Relaxed crystal structures

MgHf3S6 (C2/m), relaxed in r2SCAN+rVV10:
{"group": "C2/m", "cell": {"a": 6.169, "b": 10.685, "c": 6.486, "beta": 108.31}, "sites": [["Hf", "4g", 0, 0.1682, 0], ["Hf", "2b", 0, 0.5, 0], ["Mg", "2c", 0, 0, 0.5], ["S", "4i", 0.2465, 0, 0.2458], ["S", "8j", 0.2491, 0.334, 0.2471]]}

AlHf3S6 (C2/m), relaxed in r2SCAN+rVV10:
{"group": "C2/m", "cell": {"a": 6.09, "b": 10.472, "c": 6.437, "beta": 108}, "sites": [["Hf", "4g", 0, 0.1732, 0], ["Hf", "2b", 0, 0.5, 0], ["Al", "2c", 0, 0, 0.5], ["S", "4i", 0.2385, 0, 0.25], ["S", "8j", 0.2585, 0.3395, 0.2589]]}

YHf3S6 (C2/m), relaxed in r2SCAN+rVV10:
{"group": "C2/m", "cell": {"a": 6.216, "b": 10.766, "c": 6.663, "beta": 108.11}, "sites": [["Hf", "4g", 0, 0.169, 0], ["Hf", "2b", 0, 0.5, 0], ["Y", "2c", 0, 0, 0.5], ["S", "4i", 0.2512, 0, 0.2359], ["S", "8j", 0.2433, 0.3299, 0.24]]}

AlHf3S6 (I41/amd), relaxed in r2SCAN+rVV10:
{"group": "I4_1/amd", "origin": 2, "cell": {"a": 7.262, "c": 30.868}, "sites": [["Al", "8e", 0, 0.25, 0.2005], ["Hf", "8c", 0, 0, 0], ["Hf", "16h", 0, 0.9733, 0.3261], ["S", "16h", 0, 1.0015, 0.2454], ["S", "16h", 0, -0.0032, 0.0839], ["S", "16h", 0, 0.0131, 0.4127]]}

CaHf3S6 (C2/m), relaxed in r2SCAN+rVV10:
{"group": "C2/m", "cell": {"a": 6.218, "b": 10.769, "c": 6.923, "beta": 107.37}, "sites": [["Hf", "4g", 0, 0.1669, 0], ["Hf", "2b", 0, 0.5, 0], ["Ca", "2c", 0, 0, 0.5], ["S", "4i", 0.2456, 0, 0.2267], ["S", "8j", 0.2405, 0.3315, 0.2274]]}

MgHf3S6 (I41/amd), relaxed in r2SCAN+rVV10:
{"group": "I4_1/amd", "origin": 2, "cell": {"a": 7.424, "c": 31.127}, "sites": [["Mg", "8e", 0, 0.25, 0.2048], ["Hf", "8c", 0, 0, 0], ["Hf", "16h", 0, 0.9802, 0.3325], ["S", "16h", 0, 0.9893, 0.2509], ["S", "16h", 0, 0.0038, 0.0825], ["S", "16h", 0, 0.0222, 0.4148]]}

SrHf3S6 (C2/m), relaxed in r2SCAN+rVV10:
{"group": "C2/m", "cell": {"a": 6.226, "b": 10.785, "c": 7.357, "beta": 106.42}, "sites": [["Hf", "4g", 0, 0.1664, 0], ["Hf", "2b", 0, 0.5, 0], ["Sr", "2c", 0, 0, 0.5], ["S", "4i", 0.2419, 0, 0.2123], ["S", "8j", 0.2355, 0.3312, 0.2124]]}

CaHf3S6 (I41/amd), relaxed in r2SCAN+rVV10:
{"group": "I4_1/amd", "origin": 2, "cell": {"a": 7.433, "c": 31.373}, "sites": [["Ca", "8d", 0, 0, 0.5], ["Hf", "8c", 0, 0, 0], ["Hf", "16h", 0, 0.9898, 0.3349], ["S", "16h", 0, 0.9867, 0.2509], ["S", "16h", 0, 0.0091, 0.0816], ["S", "16h", 0, 0.0121, 0.4146]]}

YHf3S6 (I41/amd), relaxed in r2SCAN+rVV10:
{"group": "I4_1/amd", "origin": 2, "cell": {"a": 7.39, "c": 31.047}, "sites": [["Y", "8d", 0, 0, 0.5], ["Hf", "8c", 0, 0, 0], ["Hf", "16h", 0, 0.9951, 0.334], ["S", "16h", 0, 0.9879, 0.2485], ["S", "16h", 0, 0.0099, 0.0821], ["S", "16h", 0, 0.0038, 0.4146]]}

NdHf3S6 (I41/amd), relaxed in r2SCAN+rVV10:
{"group": "I4_1/amd", "origin": 2, "cell": {"a": 7.492, "c": 31.46}, "sites": [["Nd", "8d", 0, 0, 0.5], ["Hf", "8c", 0, 0, 0], ["Hf", "16h", 0, 0.9954, 0.3335], ["S", "16h", 0, 0.9792, 0.2487], ["S", "16h", 0, 0.0149, 0.0814], ["S", "16h", 0, 0.0074, 0.4129]]}

NdHf3S6 (I41/amd), relaxed in r2SCAN:
{"group": "I4_1/amd", "origin": 2, "cell": {"a": 7.529, "c": 31.618}, "sites": [["Nd", "8d", 0, 0, 0.5], ["Hf", "8c", 0, 0, 0], ["Hf", "16h", 0, 0.9953, 0.3336], ["S", "16h", 0, 0.9791, 0.2491], ["S", "16h", 0, 0.0168, 0.0811], ["S", "16h", 0, 0.0092, 0.4129]]}

NdHf3S6 (C2/m), relaxed in r2SCAN+rVV10:
{"group": "C2/m", "cell": {"a": 6.239, "b": 10.807, "c": 6.895, "beta": 107.59}, "sites": [["Hf", "4g", 0, 0.168, 0], ["Hf", "2b", 0, 0.5, 0], ["Nd", "2c", 0, 0, 0.5], ["S", "4i", 0.2504, 0, 0.2265], ["S", "8j", 0.2389, 0.3288, 0.2298]]}

NdHf3S6 (Cmcm), relaxed in r2SCAN+rVV10:
{"group": "Cmcm", "cell": {"a": 10.746, "b": 6.209, "c": 13.411}, "sites": [["Hf", "4a", 0, 0, 0], ["Hf", "8e", 0.3315, 0, 0], ["Nd", "4c", 0, 0.6665, 0.25], ["S", "8f", 0, 0.3283, 0.1117], ["S", "16h", 0.3307, 0.336, 0.1132]]}
